Relaxed structures from a DFT study of Co substituting for Ti at the (011) twin boundary in C54 TiSi2

They can include metastable forms and reference structures, such as a clean host or a free molecule. Learned potentials proposed many of the starting structures, and made any amorphous part.

A periodic cell (CoSi64Ti31), relaxed in r2SCAN:
96
Lattice="9.5577 0 0 4.7789 8.228 8.5215 4.7789 -8.228 8.5215" pbc="T T T"
Si 3.583 -0.727 2.129
Si 8.361 -0.73 2.129
Si 5.975 0.716 2.132
Si 10.748 0.716 2.129
Ti 3.582 2.055 2.129
Ti 8.361 2.054 2.128
Ti 7.167 -4.092 4.267
Si 4.769 -2.773 4.263
Si 9.551 -2.802 4.261
Si 7.159 -1.326 4.264
Si 11.943 -1.335 4.258
Ti 4.775 0.006 4.261
Ti 9.55 0.001 4.263
Si 7.163 1.342 4.268
Si 11.938 1.329 4.262
Si 4.784 2.787 4.263
Si 9.559 2.775 4.268
Si 8.364 -4.852 6.38
Si 13.135 -4.835 6.388
Si 5.965 -3.386 6.397
Si 10.744 -3.398 6.385
Ti 8.351 -2.066 6.385
Ti 13.13 -2.052 6.395
Si 5.965 -0.716 6.396
Si 10.742 -0.727 6.383
Si 8.352 0.72 6.393
Si 13.139 0.739 6.401
Ti 10.76 2.05 6.409
Ti 5.96 2.06 6.41
Si 8.368 3.393 6.391
Si 13.14 3.375 6.398
Si 5.979 4.841 6.385
Si 10.757 4.83 6.396
Ti 3.591 6.163 6.393
Ti 7.169 -8.223 8.523
Ti 11.95 -8.227 8.519
Si 4.782 -6.888 8.512
Si 9.564 -6.9 8.518
Si 11.941 -5.451 8.512
Si 7.16 -5.442 8.519
Ti 9.555 -4.114 8.523
Ti 14.33 -4.109 8.519
Si 7.166 -2.779 8.523
Si 11.94 -2.789 8.516
Si 9.547 -1.341 8.517
Si 14.33 -1.311 8.518
Ti 7.139 0.025 8.537
Ti 11.946 -0.019 8.514
Si 9.56 1.339 8.521
Si 7.162 2.776 8.521
Ti 4.777 4.135 8.515
Ti 9.583 4.093 8.537
Si 11.95 5.425 8.518
Si 7.174 5.454 8.516
Si 4.782 6.902 8.517
Si 9.557 6.894 8.524
Si 14.298 1.339 8.591
Si 11.981 2.775 8.59
Si 10.754 -4.83 10.65
Ti 10.754 -2.054 10.648
Si 10.735 0.697 10.624
Co 13.135 2.053 10.65
Si 5.992 3.419 10.622
Ti 15.526 6.164 10.647
Si 15.526 -4.831 10.652
Si 8.362 -3.387 10.652
Si 13.14 -3.385 10.651
Ti 15.527 -2.055 10.652
Si 13.141 -0.751 10.65
Si 8.362 -0.728 10.65
Si 5.991 0.694 10.68
Ti 8.361 2.056 10.65
Si 10.733 3.418 10.678
Si 8.362 4.841 10.652
Si 13.139 4.868 10.651
Ti 10.753 6.164 10.653
Si 11.983 1.339 12.713
Si 14.296 2.774 12.712
Ti 7.169 -4.114 12.78
Ti 11.95 -4.108 12.783
Si 9.558 -2.779 12.777
Si 14.34 -2.787 12.784
Si 7.174 -1.34 12.784
Si 11.95 -1.309 12.783
Ti 9.584 0.025 12.766
Ti 14.335 -0.016 12.789
Si 16.722 1.34 12.78
Si 9.56 2.775 12.781
Ti 16.697 4.092 12.766
Ti 13.15 -2.053 14.906
Si 10.759 -0.716 14.906
Si 15.539 -0.729 14.918
Si 8.369 0.721 14.911
Si 13.14 0.738 14.904
Ti 15.519 2.049 14.89
Ti 10.761 2.062 14.892

A periodic cell (CoSi128Ti63), relaxed in r2SCAN with the first 40 atoms held:
192
Lattice="9.5577 5.9227 0 -9.5577 5.9227 0 0 0 23.9105" pbc="T T T"
Ti -0.637 1.711 0
Ti -4.143 4.672 0
Ti 0.637 4.673 0
Ti 5.416 4.672 0
Ti -5.416 7.634 0
Ti -0.637 7.634 0
Ti 4.142 7.634 0
Ti 0.637 10.595 0
Si -3 2.649 1.154
Si 1.779 2.649 1.154
Si -6.558 5.611 1.154
Si -1.779 5.611 1.154
Si 3 5.611 1.154
Si 7.779 5.611 1.154
Si -3 8.572 1.154
Si 1.779 8.572 1.154
Si 0.604 0.649 1.992
Si -5.383 3.61 1.992
Si -0.604 3.61 1.992
Si 4.175 3.611 1.992
Si -4.175 6.572 1.992
Si 0.604 6.572 1.992
Si 5.383 6.572 1.992
Si -0.604 9.533 1.992
Si 0.604 0.649 21.918
Si -5.383 3.61 21.918
Si -0.604 3.61 21.918
Si 4.175 3.611 21.918
Si -4.175 6.572 21.918
Si 0.604 6.572 21.918
Si 5.383 6.572 21.918
Si -0.604 9.533 21.918
Si -3 2.649 22.756
Si 1.779 2.649 22.756
Si -6.558 5.611 22.756
Si -1.779 5.611 22.756
Si 3 5.611 22.756
Si 7.779 5.611 22.756
Si -3 8.572 22.756
Si 1.779 8.572 22.756
Ti -1.778 1.573 3.028
Ti -2.998 4.537 3.031
Ti 1.78 4.533 3.031
Ti 6.557 4.536 3.038
Ti -6.558 7.496 3.033
Ti -1.776 7.495 3.027
Ti 3.001 7.5 3.029
Ti 1.776 10.456 3.031
Si 0.587 2.499 3.985
Si -5.367 5.468 3.983
Si -0.588 5.464 3.981
Si 4.195 5.477 3.975
Si -4.188 8.426 3.974
Si 0.592 8.427 3.984
Si 5.367 8.423 3.977
Si -0.591 11.386 3.985
Si -1.779 3.518 5.025
Si 3 3.518 5.018
Si -7.773 6.482 5.034
Si -2.989 6.479 5.023
Si 1.796 6.483 5.022
Si 6.575 6.486 5.041
Si 2.992 9.438 5.031
Si -1.787 9.46 5.043
Ti -0.604 1.466 5.992
Ti -4.182 4.435 5.982
Ti 0.604 4.442 5.978
Ti 5.385 4.433 5.964
Ti -5.365 7.401 5.983
Ti -0.596 7.396 5.979
Ti 4.198 7.392 5.988
Ti 0.575 10.365 6.009
Si -2.986 2.38 6.923
Si 1.803 2.405 6.929
Si -6.558 5.354 6.933
Si -1.782 5.354 6.933
Si 3.004 5.362 6.93
Si -2.989 8.283 6.891
Si 1.793 8.312 6.93
Si 7.734 5.307 6.987
Si 0.604 0.458 7.963
Si -5.363 3.407 7.981
Si -0.579 3.407 7.962
Si 4.21 3.421 7.962
Si 5.393 6.344 8.02
Si -4.183 6.385 7.999
Si 0.59 6.362 7.975
Si -0.54 9.278 7.97
Ti -1.771 1.401 8.933
Ti -2.992 4.34 8.924
Ti 1.802 4.344 8.925
Ti -6.527 7.335 8.93
Ti -1.779 7.298 8.925
Ti 3.026 7.28 8.923
Ti 1.77 10.267 8.928
Co 6.468 4.399 8.954
Si 5.398 8.206 9.947
Si -4.14 8.266 9.932
Si 0.605 2.32 9.962
Si -5.381 5.269 9.96
Si -0.597 5.272 9.967
Si 4.155 5.265 9.987
Si 0.61 8.229 9.976
Si -0.55 11.242 9.952
Si -1.828 9.276 10.729
Si -1.776 3.28 10.804
Si 3.002 3.26 10.804
Si -7.767 6.243 10.8
Si -3.01 6.229 10.794
Si 1.788 6.23 10.802
Si 6.564 6.177 10.763
Si 3.006 9.188 10.794
Ti -0.644 1.244 11.945
Ti -5.403 7.177 11.944
Ti -0.653 7.179 11.939
Ti 0.604 10.128 11.923
Ti -4.142 4.196 11.95
Ti 0.638 4.214 11.955
Ti 5.408 4.203 11.976
Ti 4.152 7.165 11.95
Si -1.77 3.272 13.108
Si 3.003 3.271 13.109
Si -7.795 6.228 13.105
Si -3.005 6.236 13.094
Si 1.778 6.234 13.105
Si 6.555 6.237 13.097
Si -1.786 9.216 13.063
Si 2.994 9.194 13.1
Si 0.601 2.307 13.946
Si -5.387 5.273 13.935
Si -0.611 5.278 13.937
Si -4.18 8.229 13.947
Si 0.598 8.229 13.938
Si 5.377 8.231 13.948
Si -0.609 11.188 13.944
Si 4.169 5.274 13.952
Ti -1.78 1.385 14.976
Ti -3.003 4.345 14.973
Ti 1.775 4.345 14.979
Ti 6.555 4.345 14.963
Ti -6.562 7.306 14.972
Ti -1.784 7.314 14.967
Ti 2.995 7.313 14.973
Ti 1.772 10.266 14.977
Si 0.587 0.453 15.929
Si -5.371 3.41 15.931
Si -0.594 3.411 15.933
Si 4.185 3.411 15.933
Si -4.193 6.372 15.93
Si 0.584 6.377 15.928
Si 5.368 6.373 15.93
Si -0.595 9.34 15.922
Si -2.994 2.401 16.972
Si 1.786 2.4 16.974
Si -6.57 5.362 16.973
Si -1.792 5.361 16.971
Si 2.988 5.363 16.973
Si 7.764 5.358 16.973
Si -2.993 8.325 16.97
Si 1.785 8.322 16.973
Ti -0.599 1.477 17.93
Ti -4.186 4.443 17.925
Ti 0.593 4.445 17.924
Ti 5.371 4.443 17.926
Ti -5.376 7.4 17.93
Ti -0.599 7.401 17.928
Ti 4.182 7.4 17.93
Ti 0.593 10.366 17.923
Si -1.789 3.522 18.884
Si 2.99 3.52 18.884
Si -7.771 6.481 18.883
Si -2.992 6.483 18.883
Si 1.787 6.483 18.883
Si 6.564 6.483 18.882
Si -1.79 9.444 18.883
Si 2.99 9.443 18.884
Si 0.588 2.507 19.927
Si -5.368 5.469 19.928
Si -0.59 5.467 19.927
Si 4.189 5.469 19.928
Si -4.191 8.432 19.928
Si 0.588 8.43 19.927
Si 5.367 8.432 19.927
Si -0.59 11.39 19.927
Ti -1.779 1.575 20.879
Ti -3 4.535 20.882
Ti 1.778 4.534 20.883
Ti 6.558 4.534 20.882
Ti -6.559 7.499 20.879
Ti -1.779 7.498 20.879
Ti 2.999 7.498 20.88
Ti 1.779 10.457 20.882

A periodic cell (CoSi128Ti63, net moment 0.8 μB), relaxed in r2SCAN with the first 40 atoms held:
192
Lattice="9.5577 5.9227 0 -9.5577 5.9227 0 0 0 23.9105" pbc="T T T"
Ti -0.637 1.711 0
Ti -4.143 4.672 0
Ti 0.637 4.673 0
Ti 5.416 4.672 0
Ti -5.416 7.634 0
Ti -0.637 7.634 0
Ti 4.142 7.634 0
Ti 0.637 10.595 0
Si -3 2.649 1.154
Si 1.779 2.649 1.154
Si -6.558 5.611 1.154
Si -1.779 5.611 1.154
Si 3 5.611 1.154
Si 7.779 5.611 1.154
Si -3 8.572 1.154
Si 1.779 8.572 1.154
Si 0.604 0.649 1.992
Si -5.383 3.61 1.992
Si -0.604 3.61 1.992
Si 4.175 3.611 1.992
Si -4.175 6.572 1.992
Si 0.604 6.572 1.992
Si 5.383 6.572 1.992
Si -0.604 9.533 1.992
Si 0.604 0.649 21.918
Si -5.383 3.61 21.918
Si -0.604 3.61 21.918
Si 4.175 3.611 21.918
Si -4.175 6.572 21.918
Si 0.604 6.572 21.918
Si 5.383 6.572 21.918
Si -0.604 9.533 21.918
Si -3 2.649 22.756
Si 1.779 2.649 22.756
Si -6.558 5.611 22.756
Si -1.779 5.611 22.756
Si 3 5.611 22.756
Si 7.779 5.611 22.756
Si -3 8.572 22.756
Si 1.779 8.572 22.756
Ti -1.78 1.574 3.03
Ti -2.999 4.534 3.028
Ti 1.778 4.535 3.031
Ti 6.559 4.535 3.029
Ti -6.557 7.498 3.03
Ti -1.779 7.496 3.029
Ti 2.999 7.497 3.032
Ti 1.778 10.457 3.03
Si 0.589 2.505 3.984
Si -5.367 5.465 3.979
Si -0.589 5.467 3.982
Si 4.19 5.467 3.98
Si -4.19 8.431 3.983
Si 0.586 8.427 3.983
Si 5.366 8.43 3.983
Si -0.59 11.391 3.981
Si -1.79 3.517 5.023
Si 2.992 3.521 5.026
Si -7.77 6.478 5.023
Si -2.992 6.477 5.021
Si 1.787 6.484 5.03
Si 6.566 6.48 5.025
Si -1.786 9.442 5.025
Si 2.991 9.443 5.028
Ti -0.596 1.481 5.986
Ti -4.186 4.44 5.984
Ti 0.597 4.44 5.983
Ti 5.374 4.443 5.985
Ti -5.375 7.398 5.981
Ti -0.598 7.401 5.993
Ti 4.18 7.4 5.983
Ti 0.597 10.362 5.979
Si -2.992 2.404 6.939
Si 1.787 2.396 6.937
Si -6.57 5.355 6.939
Si -1.792 5.357 6.929
Si 2.992 5.359 6.939
Si 7.766 5.359 6.931
Si -2.992 8.327 6.927
Si 1.788 8.317 6.939
Si 0.597 0.449 7.978
Si -5.372 3.413 7.987
Si -0.587 3.419 7.985
Si 4.19 3.415 7.979
Si -4.185 6.374 7.975
Si 0.589 6.387 8.001
Si 5.365 6.373 7.989
Si -0.588 9.342 7.986
Ti -1.779 1.385 8.931
Ti -2.992 4.348 8.936
Ti 1.778 4.336 8.93
Ti 6.568 4.335 8.934
Ti -6.554 7.305 8.932
Ti -1.776 7.296 8.908
Ti 1.772 10.26 8.94
Ti 2.978 7.311 8.964
Si 0.609 2.294 9.963
Si -5.369 5.276 9.963
Si -0.596 5.27 9.967
Si 4.179 5.262 9.965
Si -4.161 8.234 9.966
Si 0.572 8.191 9.983
Si 5.388 8.231 9.97
Si -0.604 11.182 9.957
Si -1.772 3.268 10.809
Si 3.001 3.262 10.804
Si -7.771 6.222 10.802
Si -2.998 6.235 10.794
Si 1.793 6.189 10.809
Si 6.562 6.222 10.804
Si -1.738 9.179 10.819
Si 3.012 9.205 10.809
Ti -0.627 1.24 11.956
Ti -4.117 4.223 11.955
Ti 0.645 4.159 11.956
Ti 5.437 4.182 11.956
Ti -5.389 7.179 11.956
Ti 4.142 7.168 11.956
Co -0.588 7.279 11.957
Ti 0.621 10.138 11.955
Si -1.771 3.269 13.102
Si 3.002 3.263 13.108
Si -7.772 6.22 13.11
Si -2.998 6.235 13.118
Si 1.795 6.187 13.102
Si 6.561 6.222 13.108
Si -1.737 9.179 13.094
Si 3.013 9.206 13.102
Si 0.609 2.294 13.949
Si -5.368 5.277 13.948
Si -0.596 5.273 13.943
Si 4.178 5.263 13.945
Si -4.16 8.234 13.946
Si 0.572 8.191 13.928
Si 5.388 8.231 13.942
Si -0.606 11.184 13.953
Ti 2.977 7.313 14.946
Ti -1.779 1.387 14.978
Ti -2.994 4.348 14.976
Ti 1.778 4.336 14.982
Ti 6.567 4.335 14.978
Ti -6.554 7.306 14.978
Ti -1.776 7.296 15.002
Ti 1.771 10.259 14.972
Si 0.596 0.448 15.935
Si -5.372 3.412 15.922
Si -0.588 3.417 15.925
Si 4.19 3.414 15.932
Si -4.185 6.373 15.938
Si 0.589 6.387 15.911
Si 5.365 6.373 15.923
Si -0.59 9.34 15.926
Si -2.992 2.404 16.97
Si 1.786 2.397 16.972
Si -6.57 5.354 16.973
Si -1.791 5.356 16.983
Si 2.992 5.358 16.973
Si 7.765 5.358 16.98
Si -2.993 8.327 16.983
Si 1.787 8.318 16.971
Ti -0.596 1.479 17.926
Ti -4.185 4.442 17.925
Ti 0.597 4.442 17.925
Ti 5.374 4.446 17.924
Ti -5.375 7.397 17.931
Ti -0.598 7.399 17.92
Ti 4.179 7.398 17.93
Ti 0.596 10.364 17.93
Si -1.789 3.515 18.888
Si 2.992 3.521 18.884
Si -7.77 6.48 18.886
Si -2.992 6.478 18.889
Si 1.787 6.485 18.879
Si 6.566 6.48 18.885
Si -1.787 9.441 18.886
Si 2.991 9.443 18.884
Si 0.59 2.505 19.926
Si -5.367 5.466 19.93
Si -0.588 5.469 19.926
Si 4.19 5.467 19.929
Si -4.19 8.432 19.927
Si 0.586 8.428 19.928
Si 5.366 8.432 19.927
Si -0.589 11.391 19.929
Ti -1.779 1.574 20.88
Ti -2.999 4.534 20.883
Ti 1.779 4.534 20.881
Ti 6.558 4.535 20.883
Ti -6.557 7.499 20.879
Ti -1.779 7.497 20.881
Ti 3 7.498 20.878
Ti 1.778 10.457 20.881

A slab (CoSi128Ti63), relaxed in r2SCAN with the first 40 atoms held:
192
Lattice="9.5577 5.9227 0 -9.5577 5.9227 0 0 0 36.36" pbc="T T F"
Si 0.636 0.672 14.702
Si -5.349 3.63 14.705
Si -0.57 3.63 14.705
Si 4.209 3.63 14.705
Si -4.143 6.595 14.702
Si 0.636 6.595 14.702
Si 5.415 6.595 14.702
Si -0.57 9.553 14.705
Si -2.964 2.669 15.547
Si 1.815 2.669 15.547
Si -6.527 5.633 15.548
Si -1.748 5.633 15.548
Si 3.031 5.633 15.548
Si 7.81 5.633 15.548
Si -2.964 8.592 15.547
Si 1.815 8.592 15.547
Ti -0.604 1.732 16.701
Ti -4.108 4.691 16.7
Ti 0.671 4.692 16.7
Ti 5.45 4.691 16.7
Ti -5.383 7.656 16.701
Ti -0.604 7.655 16.701
Ti 4.175 7.655 16.701
Ti 0.671 10.614 16.7
Si -2.963 2.673 17.856
Si 1.816 2.673 17.856
Si -6.526 5.635 17.856
Si -1.747 5.635 17.856
Si 3.032 5.635 17.856
Si 7.811 5.635 17.856
Si -2.963 8.596 17.856
Si 1.816 8.596 17.856
Si 0.637 0.671 18.694
Si -5.348 3.632 18.695
Si -0.569 3.632 18.695
Si 4.21 3.632 18.695
Si -4.142 6.594 18.694
Si 0.637 6.594 18.694
Si 5.416 6.594 18.694
Si -0.569 9.555 18.695
Si -0.359 3.176 6.458
Si -5.248 3.351 6.466
Si -0.154 8.959 6.53
Si 4.195 5.147 6.916
Si -0.714 5.406 6.905
Si -0.634 11.237 6.894
Si -5.442 5.609 7.001
Si -4.361 7.852 7.002
Ti 6.572 4.238 7.709
Ti -3.005 4.326 7.727
Ti 1.841 10.235 7.745
Ti -1.762 1.394 7.783
Ti 1.77 4.363 7.755
Ti 3.025 7.324 7.768
Ti -1.849 7.362 7.806
Co -6.327 7.25 8.278
Si 4.129 3.427 8.646
Si 0.736 0.469 8.68
Si 0.64 6.387 8.716
Si 5.417 6.351 8.658
Si -5.349 3.404 8.832
Si -0.576 3.397 8.792
Si -0.559 9.313 8.818
Si -4.071 6.318 8.889
Si -2.979 2.438 9.692
Si 1.834 2.424 9.743
Si -1.736 5.364 9.716
Si 3.01 5.376 9.732
Si 7.825 5.362 9.687
Si 1.807 8.367 9.71
Si -6.514 5.364 9.774
Si -2.959 8.388 9.796
Ti -0.549 1.48 10.661
Ti 0.638 4.473 10.697
Ti 5.392 4.466 10.692
Ti -0.576 7.407 10.717
Ti 4.211 7.402 10.687
Ti 0.645 10.398 10.72
Ti -4.142 4.457 10.754
Ti -5.339 7.409 10.8
Si 6.609 6.492 11.648
Si -1.756 3.518 11.671
Si 3.018 3.537 11.688
Si -7.739 6.51 11.677
Si -2.943 6.486 11.702
Si 1.822 6.501 11.669
Si 3.014 9.429 11.693
Si -1.754 9.464 11.692
Si 0.612 2.52 12.71
Si -0.554 5.468 12.724
Si 4.227 5.486 12.711
Si 0.622 8.438 12.719
Si 5.398 8.427 12.719
Si -4.143 8.46 12.739
Si -0.56 11.41 12.711
Si -5.341 5.463 12.751
Ti -1.753 1.593 13.661
Ti -2.965 4.546 13.673
Ti 1.81 4.553 13.674
Ti 6.593 4.56 13.676
Ti -6.525 7.517 13.669
Ti -1.738 7.515 13.678
Ti 3.028 7.513 13.669
Ti 1.808 10.475 13.67
Ti -1.744 1.595 19.729
Ti -2.967 4.557 19.727
Ti 1.812 4.556 19.727
Ti 6.591 4.557 19.727
Ti -6.523 7.518 19.73
Ti -1.744 7.518 19.729
Ti 3.034 7.518 19.729
Ti 1.812 10.479 19.727
Si 0.624 2.529 20.683
Si -5.334 5.488 20.681
Si -0.555 5.488 20.682
Si 4.223 5.489 20.682
Si -4.155 8.452 20.683
Si 0.623 8.452 20.683
Si 5.402 8.453 20.683
Si -0.556 11.41 20.682
Si -1.756 3.541 21.725
Si 3.023 3.541 21.724
Si -7.737 6.497 21.721
Si -2.958 6.497 21.721
Si 1.821 6.497 21.721
Si 6.6 6.497 21.721
Si -1.756 9.463 21.724
Si 3.023 9.464 21.724
Ti -0.562 1.498 22.678
Ti -4.153 4.46 22.681
Ti 0.626 4.46 22.681
Ti 5.405 4.46 22.681
Ti -5.341 7.421 22.678
Ti -0.562 7.421 22.678
Ti 4.217 7.421 22.678
Ti 0.626 10.383 22.681
Si -2.954 2.422 23.635
Si 1.825 2.422 23.635
Si -6.539 5.382 23.64
Si -1.76 5.382 23.639
Si 3.019 5.382 23.639
Si 7.798 5.382 23.639
Si -2.954 8.345 23.635
Si 1.825 8.345 23.635
Si 0.633 0.457 24.667
Si -5.336 3.437 24.684
Si -0.557 3.437 24.684
Si 4.222 3.437 24.684
Si -4.146 6.38 24.667
Si 0.633 6.379 24.667
Si 5.412 6.379 24.667
Si -0.557 9.36 24.684
Ti -1.743 1.41 25.63
Ti -6.522 7.333 25.631
Ti -1.743 7.333 25.63
Ti 3.036 7.332 25.631
Ti -2.956 4.34 25.654
Ti 1.823 4.34 25.654
Ti 6.602 4.34 25.655
Ti 1.823 10.262 25.654
Si 0.664 2.295 26.633
Si -5.355 5.305 26.632
Si -0.577 5.305 26.632
Si 4.202 5.305 26.633
Si -4.114 8.217 26.633
Si 0.664 8.217 26.633
Si 5.443 8.217 26.633
Si -0.577 11.228 26.633
Si -7.724 6.259 27.54
Si -2.944 6.259 27.54
Si 1.834 6.259 27.54
Si 6.613 6.259 27.54
Si -1.722 3.275 27.624
Si 3.057 3.276 27.624
Si -1.721 9.198 27.624
Si 3.057 9.198 27.624
Ti -0.565 1.225 28.611
Ti -4.159 4.275 28.557
Ti 0.62 4.274 28.557
Ti 5.399 4.274 28.557
Ti -5.343 7.148 28.611
Ti -0.564 7.148 28.611
Ti 4.215 7.148 28.611
Ti 0.621 10.197 28.557
Si -3.042 2.278 29.452
Si 1.737 2.278 29.452
Si -3.042 8.201 29.452
Si 1.737 8.2 29.452
Si -7.384 5.939 29.86
Si -2.606 5.939 29.86
Si 2.173 5.939 29.86
Si 6.951 5.94 29.86

A slab (CoSi128Ti63), relaxed in r2SCAN with the first 40 atoms held:
192
Lattice="9.5577 5.9227 0 -9.5577 5.9227 0 0 0 36.36" pbc="T T F"
Si 0.636 0.672 14.702
Si -5.349 3.63 14.705
Si -0.57 3.63 14.705
Si 4.209 3.63 14.705
Si -4.143 6.595 14.702
Si 0.636 6.595 14.702
Si 5.415 6.595 14.702
Si -0.57 9.553 14.705
Si -2.964 2.669 15.547
Si 1.815 2.669 15.547
Si -6.527 5.633 15.548
Si -1.748 5.633 15.548
Si 3.031 5.633 15.548
Si 7.81 5.633 15.548
Si -2.964 8.592 15.547
Si 1.815 8.592 15.547
Ti -0.604 1.732 16.701
Ti -4.108 4.691 16.7
Ti 0.671 4.692 16.7
Ti 5.45 4.691 16.7
Ti -5.383 7.656 16.701
Ti -0.604 7.655 16.701
Ti 4.175 7.655 16.701
Ti 0.671 10.614 16.7
Si -2.963 2.673 17.856
Si 1.816 2.673 17.856
Si -6.526 5.635 17.856
Si -1.747 5.635 17.856
Si 3.032 5.635 17.856
Si 7.811 5.635 17.856
Si -2.963 8.596 17.856
Si 1.816 8.596 17.856
Si 0.637 0.671 18.694
Si -5.348 3.632 18.695
Si -0.569 3.632 18.695
Si 4.21 3.632 18.695
Si -4.142 6.594 18.694
Si 0.637 6.594 18.694
Si 5.416 6.594 18.694
Si -0.569 9.555 18.695
Si -5.028 3.121 6.501
Si 0.161 8.626 6.606
Si 0.419 2.453 6.802
Si -0.581 5 6.915
Si -5.492 5.377 6.88
Si -0.934 10.822 6.945
Si 4.437 4.933 6.981
Si -4.091 8.478 6.957
Ti -1.75 1.301 7.745
Ti -1.794 7.33 7.701
Ti -6.564 7.456 7.719
Ti 1.83 10.197 7.731
Ti 1.838 4.348 7.82
Ti -3.018 4.353 7.78
Ti 3.083 7.232 7.771
Co 6.492 4.377 8.177
Si 0.611 0.443 8.569
Si -4.146 6.429 8.64
Si 0.617 6.38 8.638
Si 5.426 6.36 8.734
Si -5.375 3.383 8.816
Si -0.614 3.393 8.762
Si -0.54 9.251 8.821
Si 4.166 3.417 8.883
Si -2.96 2.409 9.688
Si 1.791 2.412 9.749
Si -6.522 5.408 9.678
Si -1.765 5.402 9.721
Si 1.826 8.331 9.706
Si -2.952 8.387 9.729
Si 7.83 5.348 9.769
Si 3.02 5.409 9.8
Ti -0.565 1.473 10.688
Ti -4.135 4.47 10.697
Ti 0.632 4.471 10.718
Ti -5.33 7.42 10.715
Ti -0.564 7.397 10.702
Ti 4.218 7.405 10.728
Ti 0.637 10.391 10.7
Ti 5.413 4.463 10.797
Si -1.756 3.515 11.672
Si 3.007 3.513 11.7
Si -7.731 6.501 11.664
Si -2.947 6.49 11.681
Si 1.817 6.506 11.689
Si 6.609 6.515 11.676
Si -1.748 9.439 11.695
Si 3.012 9.448 11.665
Si 0.619 2.513 12.71
Si -5.332 5.476 12.712
Si -0.558 5.477 12.714
Si 4.208 5.491 12.744
Si -4.151 8.434 12.733
Si 0.621 8.446 12.712
Si 5.403 8.448 12.719
Si -0.55 11.398 12.722
Ti -1.743 1.593 13.671
Ti -2.962 4.554 13.667
Ti 1.808 4.552 13.676
Ti 6.59 4.555 13.669
Ti -6.525 7.507 13.673
Ti -1.742 7.511 13.676
Ti 3.03 7.523 13.672
Ti 1.815 10.48 13.663
Ti -1.744 1.595 19.729
Ti -2.966 4.557 19.727
Ti 1.813 4.557 19.728
Ti 6.592 4.557 19.728
Ti -6.523 7.518 19.73
Ti -1.744 7.518 19.729
Ti 3.034 7.518 19.73
Ti 1.812 10.479 19.727
Si 0.624 2.529 20.683
Si -5.334 5.488 20.681
Si -0.555 5.488 20.681
Si 4.223 5.488 20.681
Si -4.155 8.453 20.683
Si 0.624 8.452 20.683
Si 5.403 8.453 20.684
Si -0.556 11.411 20.682
Si -1.756 3.541 21.724
Si 3.023 3.541 21.725
Si -7.737 6.497 21.721
Si -2.958 6.497 21.721
Si 1.821 6.497 21.722
Si 6.6 6.497 21.721
Si -1.756 9.464 21.725
Si 3.023 9.463 21.724
Ti -0.562 1.498 22.678
Ti -4.153 4.46 22.681
Ti 0.626 4.46 22.681
Ti 5.405 4.46 22.68
Ti -5.341 7.421 22.678
Ti -0.562 7.421 22.678
Ti 4.217 7.421 22.678
Ti 0.626 10.383 22.681
Si -2.954 2.423 23.634
Si 1.825 2.423 23.635
Si -6.539 5.382 23.639
Si -1.76 5.382 23.639
Si 3.019 5.382 23.639
Si 7.798 5.382 23.639
Si -2.954 8.345 23.635
Si 1.825 8.345 23.635
Si 0.633 0.457 24.667
Si -5.336 3.437 24.684
Si -0.557 3.438 24.684
Si 4.222 3.438 24.684
Si -4.146 6.379 24.667
Si 0.633 6.379 24.668
Si 5.412 6.38 24.667
Si -0.557 9.36 24.684
Ti -1.743 1.41 25.63
Ti -6.522 7.333 25.631
Ti -1.743 7.332 25.63
Ti 3.036 7.333 25.631
Ti -2.955 4.34 25.655
Ti 1.823 4.34 25.654
Ti 6.602 4.34 25.655
Ti 1.823 10.262 25.654
Si 0.665 2.295 26.633
Si -5.355 5.305 26.632
Si -0.576 5.305 26.633
Si 4.202 5.305 26.633
Si -4.114 8.217 26.633
Si 0.664 8.217 26.633
Si 5.443 8.217 26.633
Si -0.576 11.228 26.633
Si -7.723 6.259 27.54
Si -2.944 6.26 27.54
Si 1.835 6.259 27.54
Si 6.613 6.26 27.54
Si -1.721 3.275 27.624
Si 3.058 3.275 27.624
Si -1.721 9.198 27.624
Si 3.058 9.198 27.624
Ti -0.564 1.226 28.611
Ti -4.158 4.274 28.556
Ti 0.621 4.274 28.557
Ti 5.4 4.274 28.557
Ti -5.342 7.148 28.612
Ti -0.564 7.148 28.612
Ti 4.215 7.148 28.611
Ti 0.621 10.197 28.557
Si -3.041 2.278 29.453
Si 1.738 2.278 29.452
Si -3.04 8.201 29.452
Si 1.737 8.201 29.452
Si -7.385 5.939 29.86
Si -2.608 5.94 29.86
Si 2.172 5.94 29.86
Si 6.951 5.94 29.86
